Relaxed structures from a DFT study of the reaction Si-H + HF → Si-F + H2 of one molecule with one Si-H bond in hydrogenated amorphous silicon, with 10% H (modelled as H12Si108)

They can include metastable forms, forms that only their symmetry keeps from distorting, and reference structures, such as a clean host or a free molecule. Many lattices were held, and may come from another functional. Learned potentials proposed many of the starting structures, and made any amorphous part.

A cell of the film with the gas or its products, at a minimum along the reaction's path (1 F, 13 H and 108 Si atoms), relaxed in r2SCAN+rVV10:
122
Lattice="13.0923 -0.1068 0.4186 -0.1023 13.1515 -0.1951 0.4196 -0.1973 13.6696" pbc="T T T"
H 2.527 1.53 0.108
Si 6.415 7.071 0.149
Si 12.428 0.809 0.422
H 3.531 3.253 0.373
Si 2.122 5.955 0.414
Si 9.272 2.64 0.469
F 6.907 0.551 0.563
Si 12.336 4.678 0.645
Si 8.868 10.113 0.615
Si 4.549 8.474 0.688
Si 4.993 10.776 0.691
Si 9.577 12.255 1.173
Si 11.432 2.668 1.442
Si 3.622 4.317 1.416
Si 5.923 5.017 1.393
Si 0.209 6.298 1.762
Si 3.145 11.731 1.757
Si 11.826 12.302 1.803
Si 7.9 3.824 1.939
Si 6.874 10.556 1.891
Si 7.847 7.5 2.032
Si 12.969 10.161 2.012
Si 9.332 5.745 2.09
Si 9.712 8.898 2.394
Si 11.93 8.158 2.667
Si 4.347 7.899 2.966
Si 8.111 12.14 2.951
Si 3.348 0.61 3.202
Si 6.142 6.469 3.221
Si 1.512 10.759 3.182
Si 2.856 3 3.355
Si 11.726 2.531 3.777
Si 5.873 9.473 3.768
Si 0.811 5.961 4.035
Si 1.253 12.941 4.03
Si 12.174 0.203 4.118
Si 7.826 2.907 4.13
Si 9.305 10.504 4.12
Si 0.641 3.594 4.284
Si 10.054 5.963 4.405
Si 7.396 0.632 4.549
Si 2.779 7.318 4.612
Si 12.012 7.249 4.849
Si 5.077 0.111 4.866
Si 9.95 3.679 4.92
Si 1.631 9.313 5.047
Si 7.747 9.148 5.217
Si 4.942 10.993 5.323
Si 10.667 12.018 5.311
Si 3.865 3.293 5.465
Si 6.393 6.082 5.508
Si 6.23 3.792 5.594
Si 8.537 7.072 5.926
Si 2.014 12.779 6.215
Si 8.816 0.022 6.344
Si 2.904 10.644 6.439
Si 4.339 6.82 6.461
Si 3.925 1.185 6.581
Si 12.693 8.723 6.572
Si 6.452 10.138 6.881
Si 12.947 3.316 7.005
Si 3.165 4.854 7.105
Si 11.66 10.841 7.095
Si 10.582 3.502 7.151
Si 0.153 12.53 7.528
Si 6.981 3.2 7.737
Si 7.939 11.649 7.745
Si 8.998 1.882 7.756
Si 0.915 5.197 7.823
Si 5.468 8.312 8.04
Si 9.246 7.869 8.169
Si 9.693 10.228 8.313
Si 5.196 1.876 8.443
Si 13.043 7.229 8.445
Si 13.077 1.532 8.517
Si 2.48 10.149 8.746
H 4.556 6.179 8.864
H 7.519 12.484 8.9
Si 3.647 3.511 8.98
Si 10.32 4.672 9.193
Si 7.264 7.22 9.291
H 5.337 12.01 9.388
H 5.514 0.909 9.523
Si 1.673 2.408 9.53
Si 6.831 4.896 9.528
Si 10.944 6.878 9.521
Si 1.077 11.85 9.536
Si 1.369 8.243 9.665
Si 4.326 9.253 9.804
Si 9.219 1.557 10.04
Si 4.525 5.375 10.144
Si 0.784 4.475 10.195
Si 11.555 1.52 10.293
Si 5.649 11.012 10.446
H 3.711 0.283 10.531
H 7.121 10.769 10.483
Si 8.609 3.842 10.601
Si 10.031 10.731 10.568
Si 2.255 0.534 10.75
Si 11.661 3.728 10.875
Si 3.348 7.398 10.866
Si 12.301 11.031 11.169
Si 9.268 12.888 11.342
Si 7.354 7.854 11.65
H 6.294 8.902 11.813
H 6.061 2.748 11.895
Si 11.147 7.515 11.947
Si 13.078 8.934 11.892
Si 11.709 0.006 12.14
Si 9.363 9.028 12.102
Si 1.515 4.438 12.445
H 5.954 2.364 12.529
H 2.145 3.085 12.521
Si 9.958 4.058 12.485
Si 4.855 11.765 12.469
H 5.226 0.059 12.895
Si 1.957 0.5 13.035
Si 3.074 7.798 13.152
Si 2.643 11.513 13.231
Si 1.432 9.496 13.28
Si 8.867 0.33 13.685
Si 10.92 5.791 13.66

A cell of the film after the reaction, with the volatile product taken out (1 F, 11 H and 108 Si atoms), relaxed in r2SCAN+rVV10:
120
Lattice="13.0923 -0.1068 0.4186 -0.1023 13.1515 -0.1951 0.4196 -0.1973 13.6696" pbc="T T T"
H 2.52 1.535 0.104
Si 6.412 7.076 0.146
Si 12.423 0.811 0.415
H 3.541 3.26 0.353
Si 2.119 5.957 0.408
Si 9.27 2.641 0.469
F 6.91 0.542 0.569
Si 12.33 4.681 0.64
Si 8.866 10.114 0.611
Si 4.546 8.479 0.681
Si 4.99 10.783 0.683
Si 9.578 12.255 1.172
Si 11.43 2.67 1.438
Si 3.622 4.319 1.404
Si 5.921 5.022 1.389
Si 0.206 6.3 1.756
Si 3.142 11.733 1.751
Si 11.825 12.302 1.799
Si 7.897 3.827 1.936
Si 6.871 10.559 1.885
Si 7.844 7.502 2.03
Si 12.968 10.162 2.006
Si 9.328 5.747 2.087
Si 9.709 8.899 2.391
Si 11.928 8.16 2.662
Si 8.108 12.141 2.947
Si 4.342 7.903 2.959
Si 3.345 0.611 3.196
Si 6.138 6.474 3.217
Si 1.509 10.761 3.176
Si 2.853 3.001 3.345
Si 11.723 2.532 3.773
Si 5.87 9.475 3.762
Si 0.807 5.963 4.03
Si 1.249 12.942 4.025
Si 12.17 0.204 4.114
Si 7.822 2.909 4.127
Si 9.301 10.505 4.115
Si 0.637 3.595 4.278
Si 10.051 5.965 4.402
Si 7.392 0.635 4.545
Si 2.774 7.321 4.606
Si 12.008 7.251 4.844
Si 5.073 0.112 4.86
Si 9.946 3.681 4.917
Si 1.626 9.315 5.042
Si 7.743 9.15 5.212
Si 4.938 10.994 5.318
Si 10.663 12.02 5.306
Si 3.861 3.295 5.456
Si 6.388 6.085 5.504
Si 6.225 3.794 5.59
Si 8.533 7.074 5.922
Si 2.009 12.78 6.21
Si 8.811 0.023 6.339
Si 2.9 10.645 6.433
Si 4.334 6.823 6.455
Si 3.919 1.186 6.574
Si 12.687 8.724 6.567
Si 6.447 10.139 6.877
Si 12.941 3.319 6.999
Si 10.575 3.503 7.149
Si 3.158 4.857 7.095
Si 11.654 10.842 7.091
Si 0.148 12.531 7.522
Si 6.975 3.2 7.733
Si 7.933 11.65 7.74
Si 8.992 1.882 7.752
Si 0.91 5.199 7.817
Si 5.464 8.313 8.037
Si 9.239 7.87 8.165
Si 9.687 10.229 8.309
Si 5.189 1.878 8.435
Si 13.036 7.229 8.441
Si 13.072 1.534 8.51
Si 2.474 10.149 8.741
H 4.552 6.18 8.856
H 7.514 12.486 8.895
Si 3.639 3.514 8.969
Si 10.308 4.671 9.195
Si 7.258 7.22 9.288
H 5.331 12.009 9.38
H 5.502 0.912 9.518
Si 1.668 2.408 9.523
Si 6.823 4.894 9.528
Si 10.936 6.877 9.518
Si 1.071 11.851 9.531
Si 1.362 8.244 9.659
Si 4.32 9.254 9.8
Si 9.216 1.555 10.036
Si 4.517 5.376 10.136
Si 0.781 4.476 10.189
Si 11.551 1.525 10.286
Si 5.643 11.013 10.441
H 3.704 0.282 10.524
H 7.114 10.769 10.475
Si 8.597 3.837 10.605
Si 10.027 10.733 10.564
Si 2.25 0.536 10.744
Si 11.657 3.73 10.872
Si 3.341 7.399 10.86
Si 12.297 11.031 11.164
Si 9.265 12.887 11.341
Si 7.35 7.857 11.646
H 6.29 8.905 11.808
Si 11.142 7.517 11.944
Si 13.074 8.935 11.889
Si 11.706 0.009 12.132
Si 9.359 9.03 12.098
Si 1.509 4.44 12.44
H 2.133 3.085 12.519
Si 9.954 4.058 12.483
Si 4.855 11.777 12.462
H 5.23 0.074 12.88
Si 1.952 0.504 13.03
Si 3.072 7.8 13.146
Si 2.642 11.518 13.224
Si 1.432 9.499 13.273
Si 8.868 0.329 13.685
Si 10.914 5.793 13.656

A cell of the film with the gas or its products, at a minimum along the reaction's path (1 F, 13 H and 108 Si atoms), relaxed in r2SCAN+rVV10:
122
Lattice="13.5731 0.2809 -0.1255 0.2768 13.2642 -0.0296 -0.1275 -0.0315 12.9481" pbc="T T T"
H 12.181 10.285 0.045
Si 0.381 1.569 0.103
Si 2.969 10.118 0.121
H 11.374 1.099 0.198
Si 12.873 11.595 0.172
Si 1.559 3.516 0.365
Si 7.307 3.381 0.481
Si 10.805 2.395 0.648
H 12.506 7.96 0.607
H 11.896 3.401 0.751
Si 8.775 8.695 1.05
Si 0.314 7.347 1.186
Si 6.868 7.282 1.159
Si 9.078 12.712 1.204
Si 3.412 2.341 1.289
Si 7.192 1.161 1.4
Si 7.662 10.776 1.356
H 11.92 5.94 1.831
Si 0.891 5.176 1.883
Si 3.15 5.798 1.9
Si 7.469 5.124 1.989
Si 2.975 11.352 2.161
Si 0.225 0.807 2.409
H 11.429 9.58 2.431
Si 12.843 12.339 2.366
Si 2.633 0.482 2.525
Si 10.358 8.596 2.792
Si 10.441 1.965 2.869
Si 3.965 3.93 2.96
Si 11.197 6.414 3.042
Si 1.136 8.524 3.034
Si 10.565 12.884 2.96
Si 5.728 8.092 3.103
Si 3.386 7.649 3.254
Si 6.575 10.262 3.422
Si 0.998 10.803 3.377
Si 9.323 5.197 3.477
Si 6.576 0.778 3.631
Si 6.006 4.596 3.74
Si 12.598 2.467 3.773
Si 4.479 11.075 3.919
Si 0.299 4.189 4.027
Si 4.361 0.121 4.195
Si 9.143 3.049 4.45
Si 8.815 12.812 4.604
Si 6.857 2.774 4.816
Si 6.382 6.634 4.839
Si 2.549 4.094 4.873
Si 12.601 6.162 4.916
Si 0.618 7.524 5.045
Si 9.598 8.933 5
Si 8.672 6.701 5.131
Si 2.712 6.535 5.245
Si 7.977 10.657 5.287
Si 1.244 11.098 5.71
Si 9.658 1.236 5.889
Si 12.006 1.488 5.882
Si 3.506 10.382 5.955
Si 4.461 0.69 6.454
Si 11.387 9.012 6.583
Si 0.155 9.184 6.612
Si 3.074 2.631 6.679
Si 3.589 8.116 6.722
Si 0.417 13.076 6.771
Si 5.619 7.166 6.938
Si 11.655 6.7 7.024
Si 6.22 2.185 7.059
Si 9.436 5.958 7.182
Si 6.886 10.79 7.45
Si 4.651 11.765 7.497
Si 1.415 1.555 7.819
Si 8.423 1.839 7.776
Si 11.608 2.695 7.896
Si 4.554 3.434 8.283
Si 9.584 3.839 8.266
Si 6.605 8.657 8.403
Si 4.825 5.74 8.636
Si 8.726 7.696 8.589
Si 10.26 9.511 8.569
Si 0.906 8.465 8.811
Si 8.679 11.295 8.901
Si 13.491 12.798 8.856
Si 3.194 7.6 8.965
Si 0.007 2.876 9.139
Si 12.818 7.116 9.09
Si 8.985 0.302 9.423
Si 11.321 0.915 9.494
Si 3.334 11.577 9.479
Si 1.73 0.251 9.691
Si 1.108 10.633 9.743
Si 0.323 4.963 10.11
Si 4.985 8.574 10.259
Si 11.37 8.551 10.417
Si 9.799 4.56 10.515
Si 6.386 5.595 10.471
F 11.309 11.467 10.455
Si 3.983 2.952 10.588
Si 8.535 6.505 10.563
Si 7.638 1.442 11.022
Si 12.544 2.262 10.992
Si 8.299 10.428 11.066
Si 6.198 3.415 11.246
Si 12.026 4.546 11.234
H 12.419 9.301 11.153
H 1.222 8.219 11.281
Si 4.4 10.537 11.344
H 11.458 11.888 11.311
Si 2.315 4.518 11.393
Si 9.321 8.353 11.728
H 9.358 11.182 11.79
Si 1.841 0.229 11.988
Si 5.48 7.036 12.043
Si 1.188 11.309 12.025
Si 9.033 2.976 12.112
Si 3.959 1.222 12.204
Si 6.443 11.202 12.263
Si 6.098 0.265 12.408
H 11.832 12.544 12.418
H 11.996 5.148 12.601
Si 3.357 6.256 12.591
Si 1.838 7.996 12.634
H 9.58 12.763 12.805

A cell of the film with the gas or its products, at a minimum along the reaction's path (1 F, 13 H and 108 Si atoms), relaxed in r2SCAN+rVV10:
122
Lattice="13.5731 0.2809 -0.1255 0.2768 13.2642 -0.0296 -0.1275 -0.0315 12.9481" pbc="T T T"
H 12.03 10.431 -0.039
Si 0.383 1.561 0.11
Si 2.966 10.121 0.116
Si 12.799 11.7 0.096
H 11.404 1.172 0.207
Si 1.559 3.508 0.366
Si 7.299 3.379 0.48
H 12.514 7.974 0.608
Si 10.805 2.449 0.668
H 11.869 3.482 0.784
Si 8.78 8.687 1.048
Si 0.321 7.349 1.185
Si 6.871 7.275 1.157
Si 9.091 12.711 1.203
Si 3.412 2.333 1.287
Si 7.199 1.156 1.399
Si 7.676 10.772 1.356
H 11.926 5.94 1.829
Si 0.893 5.173 1.88
Si 3.154 5.791 1.899
Si 7.472 5.118 1.989
Si 2.974 11.346 2.16
Si 12.853 12.314 2.334
Si 0.223 0.792 2.417
H 11.433 9.578 2.424
Si 2.633 0.476 2.525
Si 10.366 8.592 2.788
Si 10.443 1.961 2.875
Si 3.968 3.921 2.957
Si 11.203 6.41 3.04
Si 1.145 8.52 3.034
Si 10.583 12.877 2.956
Si 5.733 8.086 3.101
Si 3.392 7.641 3.253
Si 6.578 10.258 3.416
Si 0.996 10.797 3.374
Si 9.329 5.19 3.475
Si 6.581 0.773 3.63
Si 6.008 4.591 3.739
Si 12.601 2.458 3.778
Si 4.482 11.071 3.915
Si 0.302 4.182 4.024
Si 4.365 0.116 4.191
Si 9.147 3.045 4.456
Si 8.824 12.809 4.595
Si 6.86 2.77 4.816
Si 6.387 6.628 4.838
Si 2.552 4.087 4.871
Si 12.608 6.157 4.913
Si 0.625 7.518 5.043
Si 9.602 8.928 4.997
Si 8.678 6.695 5.128
Si 2.719 6.528 5.245
Si 7.984 10.654 5.278
Si 1.247 11.093 5.705
Si 9.661 1.228 5.889
Si 12.008 1.48 5.887
Si 3.508 10.378 5.952
Si 4.46 0.685 6.45
Si 11.395 9.008 6.578
Si 0.163 9.179 6.61
Si 3.07 2.623 6.679
Si 3.594 8.112 6.721
Si 0.416 13.064 6.776
Si 5.621 7.157 6.937
Si 11.66 6.695 7.021
Si 6.217 2.179 7.056
Si 9.442 5.949 7.178
Si 6.879 10.78 7.435
Si 4.648 11.762 7.495
Si 1.412 1.546 7.819
Si 8.42 1.834 7.771
Si 11.604 2.672 7.908
Si 4.55 3.426 8.283
Si 9.585 3.829 8.265
Si 6.607 8.651 8.4
Si 4.824 5.732 8.635
Si 8.731 7.692 8.579
Si 10.268 9.506 8.565
Si 0.912 8.465 8.809
Si 8.675 11.291 8.875
Si 13.487 12.782 8.859
Si 3.198 7.597 8.964
Si 0.004 2.861 9.144
Si 12.83 7.108 9.082
Si 8.982 0.302 9.42
Si 11.323 0.895 9.518
Si 3.337 11.573 9.48
Si 1.724 0.242 9.693
Si 1.113 10.627 9.753
Si 0.327 4.952 10.103
Si 4.989 8.57 10.26
Si 11.38 8.537 10.411
Si 9.799 4.556 10.511
Si 6.386 5.589 10.468
Si 8.535 6.501 10.55
F 11.332 11.5 10.535
Si 3.981 2.943 10.588
Si 7.642 1.442 11.026
Si 12.542 2.256 11.004
Si 8.278 10.396 11.032
H 10.552 11.357 11.082
Si 6.196 3.41 11.244
Si 12.027 4.545 11.228
H 12.416 9.299 11.153
H 1.228 8.21 11.279
Si 4.408 10.536 11.342
Si 2.315 4.509 11.394
Si 9.33 8.336 11.725
H 9.365 11.165 11.765
Si 1.836 0.213 11.989
Si 5.482 7.029 12.042
Si 1.165 11.297 12.035
Si 9.031 2.983 12.117
Si 3.953 1.211 12.201
Si 6.453 11.206 12.27
Si 6.099 0.268 12.407
H 11.912 12.761 12.396
H 12 5.174 12.582
Si 3.359 6.248 12.589
Si 1.846 7.993 12.633
H 9.593 12.759 12.802

A cell of the film with the gas or its products, at a minimum along the reaction's path (1 F, 13 H and 108 Si atoms), relaxed in r2SCAN+rVV10:
122
Lattice="13.5731 0.2809 -0.1255 0.2768 13.2642 -0.0296 -0.1275 -0.0315 12.9481" pbc="T T T"
Si 13.02 11.522 0.018
H 11.365 1.043 0.139
Si 0.402 1.597 0.061
Si 3.037 10.125 0.089
H 12.865 10.051 0.136
H 10.514 10.744 0.144
Si 1.571 3.544 0.33
Si 7.322 3.409 0.45
Si 10.827 2.355 0.596
H 12.501 7.923 0.568
H 11.932 3.346 0.695
H 10.853 10.399 0.715
Si 8.752 8.705 1.028
Si 6.855 7.29 1.129
Si 0.318 7.351 1.152
Si 9.056 12.751 1.166
Si 3.426 2.372 1.251
Si 7.653 10.8 1.324
Si 7.181 1.197 1.371
H 11.938 5.939 1.825
Si 0.899 5.189 1.857
Si 3.155 5.825 1.862
Si 7.477 5.143 1.964
Si 2.985 11.371 2.116
Si 12.836 12.365 2.196
Si 0.235 0.826 2.358
H 11.446 9.547 2.442
Si 2.646 0.503 2.473
Si 10.457 1.976 2.828
Si 10.348 8.581 2.774
Si 3.971 3.958 2.926
Si 10.576 12.899 2.895
Si 11.203 6.411 3.029
Si 1.128 8.551 2.991
Si 5.722 8.107 3.07
Si 3.38 7.674 3.22
Si 0.973 10.838 3.288
Si 6.563 10.279 3.378
Si 9.327 5.203 3.46
Si 6.58 0.795 3.598
Si 12.61 2.475 3.742
Si 6.012 4.61 3.712
Si 4.475 11.099 3.884
Si 0.305 4.204 4.005
Si 4.364 0.145 4.153
Si 9.149 3.051 4.411
Si 8.832 12.824 4.554
Si 6.864 2.787 4.787
Si 2.556 4.117 4.842
Si 6.387 6.65 4.804
Si 12.611 6.182 4.905
Si 0.62 7.552 5.005
Si 9.595 8.942 4.976
Si 8.678 6.709 5.112
Si 2.714 6.561 5.213
Si 7.979 10.673 5.229
Si 1.227 11.134 5.635
Si 9.664 1.244 5.854
Si 12.006 1.504 5.856
Si 3.489 10.41 5.908
Si 4.467 0.717 6.411
Si 3.076 2.652 6.648
Si 11.395 9.052 6.55
Si 0.162 9.22 6.566
Si 3.593 8.146 6.685
Si 0.405 13.088 6.753
Si 5.625 7.198 6.896
Si 6.231 2.2 7.029
Si 11.669 6.748 7.018
Si 9.456 5.986 7.167
Si 6.879 10.812 7.378
Si 4.651 11.793 7.439
Si 8.439 1.858 7.747
Si 1.406 1.585 7.781
Si 11.603 2.673 7.892
Si 4.565 3.461 8.244
Si 9.596 3.859 8.249
Si 6.622 8.686 8.356
Si 10.268 9.591 8.53
Si 4.84 5.768 8.594
Si 8.75 7.744 8.555
Si 0.933 8.505 8.769
Si 8.656 11.338 8.833
Si 13.486 12.786 8.84
Si 3.211 7.625 8.93
Si 0.005 2.916 9.105
Si 12.822 7.199 9.095
Si 8.984 0.32 9.406
Si 3.371 11.616 9.434
Si 11.326 0.887 9.514
Si 1.731 0.273 9.647
Si 1.168 10.66 9.708
Si 0.303 5.009 10.093
Si 5.009 8.599 10.215
Si 6.404 5.638 10.429
Si 11.358 8.667 10.403
Si 9.803 4.59 10.495
Si 8.552 6.552 10.526
Si 4.003 3.014 10.551
Si 7.644 1.478 10.992
Si 12.559 2.28 10.956
Si 8.323 10.479 10.997
H 12.35 9.536 11.094
Si 6.221 3.463 11.209
Si 12.025 4.559 11.218
H 1.205 8.269 11.253
Si 4.445 10.564 11.293
Si 2.311 4.555 11.357
H 9.452 11.283 11.551
Si 9.312 8.4 11.703
Si 1.896 0.304 11.936
F 11.777 12.076 11.934
Si 5.48 7.059 12.007
Si 1.334 11.384 11.965
Si 9.051 2.995 12.088
Si 3.993 1.29 12.159
Si 6.478 11.246 12.217
Si 6.107 0.305 12.373
Si 3.351 6.293 12.549
H 11.992 5.136 12.596
Si 1.832 8.033 12.6
H 9.526 12.782 12.755

A cell of the film after the reaction, with the volatile product taken out (1 F, 11 H and 108 Si atoms), relaxed in r2SCAN+rVV10:
120
Lattice="13.5731 0.2809 -0.1255 0.2768 13.2642 -0.0296 -0.1275 -0.0315 12.9481" pbc="T T T"
Si 12.875 11.511 0.025
H 11.376 1.067 0.149
Si 0.399 1.595 0.068
Si 3.016 10.131 0.082
H 12.447 10.096 0.152
Si 1.578 3.537 0.328
Si 7.323 3.407 0.45
Si 10.826 2.373 0.603
H 12.52 7.93 0.551
H 11.923 3.372 0.705
Si 8.793 8.728 1.016
Si 0.332 7.349 1.143
Si 6.888 7.305 1.12
Si 9.072 12.745 1.163
Si 3.427 2.361 1.251
Si 7.672 10.804 1.323
Si 7.191 1.191 1.371
H 11.95 5.956 1.817
Si 0.908 5.186 1.853
Si 3.166 5.817 1.864
Si 7.488 5.148 1.958
Si 2.986 11.371 2.115
Si 12.827 12.369 2.203
Si 0.233 0.825 2.362
H 11.449 9.597 2.4
Si 2.643 0.501 2.48
Si 10.457 1.978 2.831
Si 10.376 8.614 2.757
Si 3.981 3.949 2.926
Si 10.576 12.898 2.907
Si 11.215 6.433 3.019
Si 1.14 8.548 2.983
Si 5.741 8.112 3.061
Si 3.396 7.672 3.213
Si 0.973 10.834 3.278
Si 9.341 5.213 3.449
Si 6.578 10.284 3.379
Si 6.584 0.801 3.6
Si 12.611 2.477 3.744
Si 6.022 4.616 3.706
Si 4.484 11.099 3.877
Si 0.311 4.203 4
Si 4.368 0.145 4.155
Si 9.157 3.061 4.412
Si 8.829 12.83 4.56
Si 6.871 2.795 4.787
Si 2.563 4.112 4.841
Si 6.399 6.656 4.799
Si 12.619 6.184 4.895
Si 0.633 7.548 4.998
Si 9.609 8.953 4.963
Si 8.69 6.719 5.102
Si 2.727 6.558 5.206
Si 7.987 10.677 5.238
Si 1.232 11.131 5.628
Si 9.667 1.25 5.855
Si 12.01 1.504 5.857
Si 3.496 10.408 5.902
Si 4.469 0.713 6.414
Si 11.404 9.051 6.541
Si 0.171 9.216 6.558
Si 3.076 2.646 6.652
Si 3.604 8.144 6.679
Si 0.406 13.082 6.752
Si 5.635 7.195 6.894
Si 6.233 2.201 7.028
Si 11.675 6.744 7.006
Si 9.46 5.988 7.159
Si 6.884 10.811 7.391
Si 4.649 11.788 7.444
Si 8.441 1.858 7.748
Si 1.409 1.574 7.789
Si 11.607 2.672 7.892
Si 4.564 3.455 8.249
Si 9.6 3.86 8.243
Si 6.626 8.682 8.36
Si 10.275 9.588 8.52
Si 4.848 5.763 8.592
Si 8.755 7.741 8.556
Si 0.94 8.495 8.756
Si 8.668 11.335 8.845
Si 13.476 12.773 8.836
Si 3.219 7.623 8.924
Si 0.008 2.908 9.108
Si 12.834 7.185 9.076
Si 8.986 0.321 9.408
Si 3.359 11.604 9.439
Si 11.327 0.887 9.515
Si 1.716 0.256 9.657
Si 1.151 10.643 9.714
Si 0.312 5.002 10.09
Si 5.009 8.598 10.217
Si 6.412 5.63 10.429
Si 11.381 8.661 10.38
Si 9.809 4.585 10.49
Si 8.565 6.547 10.528
Si 3.998 2.989 10.554
Si 7.641 1.472 10.996
Si 12.56 2.277 10.959
H 12.385 9.533 11.048
Si 8.352 10.48 11.015
Si 6.215 3.453 11.212
Si 12.03 4.557 11.214
H 1.238 8.245 11.245
Si 4.442 10.564 11.297
Si 2.32 4.547 11.356
H 9.487 11.235 11.624
Si 9.345 8.402 11.693
F 11.693 12.177 11.948
Si 1.856 0.253 11.951
Si 5.497 7.06 12.005
Si 1.237 11.323 11.988
Si 9.05 2.993 12.085
Si 3.969 1.251 12.161
Si 6.487 11.239 12.218
Si 6.103 0.298 12.377
H 11.998 5.141 12.589
Si 3.374 6.278 12.553
Si 1.857 8.019 12.597
H 9.542 12.782 12.755

A cell of the film after the gas was taken out (12 H and 108 Si atoms), relaxed in r2SCAN+rVV10:
120
Lattice="13.5731 0.2809 -0.1255 0.2768 13.2642 -0.0296 -0.1275 -0.0315 12.9481" pbc="T T T"
Si 12.787 11.544 0.039
Si 0.384 1.578 0.113
Si 2.981 10.129 0.116
H 12.339 10.132 0.147
H 11.352 1.037 0.188
Si 1.562 3.522 0.37
Si 7.31 3.386 0.493
Si 10.807 2.346 0.644
H 12.509 7.935 0.599
H 11.908 3.341 0.744
Si 8.784 8.706 1.057
Si 0.32 7.341 1.186
Si 6.877 7.286 1.161
Si 9.071 12.72 1.211
Si 3.41 2.342 1.293
Si 7.186 1.168 1.411
Si 7.664 10.783 1.366
Si 0.894 5.175 1.893
Si 3.153 5.798 1.907
H 11.933 5.935 1.853
Si 7.476 5.129 1.999
Si 2.969 11.354 2.157
Si 12.822 12.338 2.243
Si 0.216 0.803 2.406
H 11.439 9.575 2.442
Si 2.628 0.482 2.523
Si 10.366 8.593 2.799
Si 10.443 1.954 2.875
Si 3.967 3.929 2.967
Si 1.134 8.531 3.028
Si 10.572 12.875 2.955
Si 11.203 6.412 3.058
Si 5.731 8.092 3.104
Si 3.387 7.653 3.256
Si 0.961 10.815 3.33
Si 6.567 10.265 3.421
Si 9.329 5.194 3.49
Si 6.574 0.78 3.64
Si 6.009 4.597 3.747
Si 12.598 2.457 3.786
Si 4.472 11.081 3.916
Si 0.299 4.184 4.039
Si 4.357 0.126 4.195
Si 9.144 3.042 4.454
Si 8.818 12.809 4.602
Si 6.857 2.775 4.826
Si 6.388 6.636 4.842
Si 2.55 4.092 4.882
Si 12.607 6.165 4.933
Si 0.622 7.528 5.039
Si 9.597 8.933 5.004
Si 8.679 6.698 5.144
Si 2.716 6.539 5.25
Si 7.975 10.657 5.281
Si 1.221 11.111 5.676
Si 9.653 1.231 5.897
Si 11.995 1.483 5.9
Si 3.486 10.391 5.945
Si 4.457 0.693 6.455
Si 11.392 9.031 6.581
Si 0.16 9.194 6.6
Si 3.062 2.625 6.693
Si 3.592 8.126 6.721
Si 0.392 13.062 6.795
Si 5.623 7.175 6.937
Si 11.663 6.724 7.044
Si 6.218 2.184 7.069
Si 9.449 5.968 7.201
Si 6.871 10.79 7.434
Si 4.637 11.77 7.488
Si 1.395 1.555 7.833
Si 8.425 1.842 7.789
Si 11.594 2.652 7.937
Si 4.55 3.436 8.291
Si 9.586 3.841 8.287
Si 6.611 8.663 8.405
Si 4.835 5.744 8.635
Si 8.741 7.721 8.597
Si 10.261 9.566 8.558
Si 0.929 8.473 8.797
Si 8.656 11.315 8.884
Si 13.462 12.747 8.877
Si 3.208 7.604 8.966
Si 12.823 7.163 9.114
Si -0.005 2.888 9.154
Si 8.968 0.302 9.447
Si 3.345 11.586 9.482
Si 11.313 0.865 9.56
Si 1.699 0.235 9.7
Si 1.14 10.62 9.757
Si 0.296 4.982 10.137
Si 4.995 8.582 10.262
Si 11.372 8.64 10.416
Si 9.795 4.568 10.535
Si 6.399 5.611 10.473
Si 3.982 2.967 10.597
Si 8.551 6.531 10.571
Si 7.624 1.453 11.037
Si 12.547 2.259 11.004
H 12.379 9.517 11.074
Si 8.353 10.47 11.06
Si 6.199 3.432 11.256
Si 12.015 4.539 11.262
H 1.229 8.222 11.286
Si 4.427 10.551 11.343
Si 2.307 4.529 11.398
Si 9.338 8.386 11.735
H 9.505 11.224 11.654
Si 1.831 0.227 11.994
Si 5.484 7.042 12.048
Si 1.181 11.304 12.03
Si 9.035 2.972 12.125
H 11.686 12.225 12.11
Si 3.947 1.226 12.204
Si 6.479 11.222 12.263
Si 6.087 0.279 12.422
H 11.979 5.12 12.638
Si 3.361 6.26 12.597
Si 1.846 8.004 12.64
H 9.561 12.749 12.807
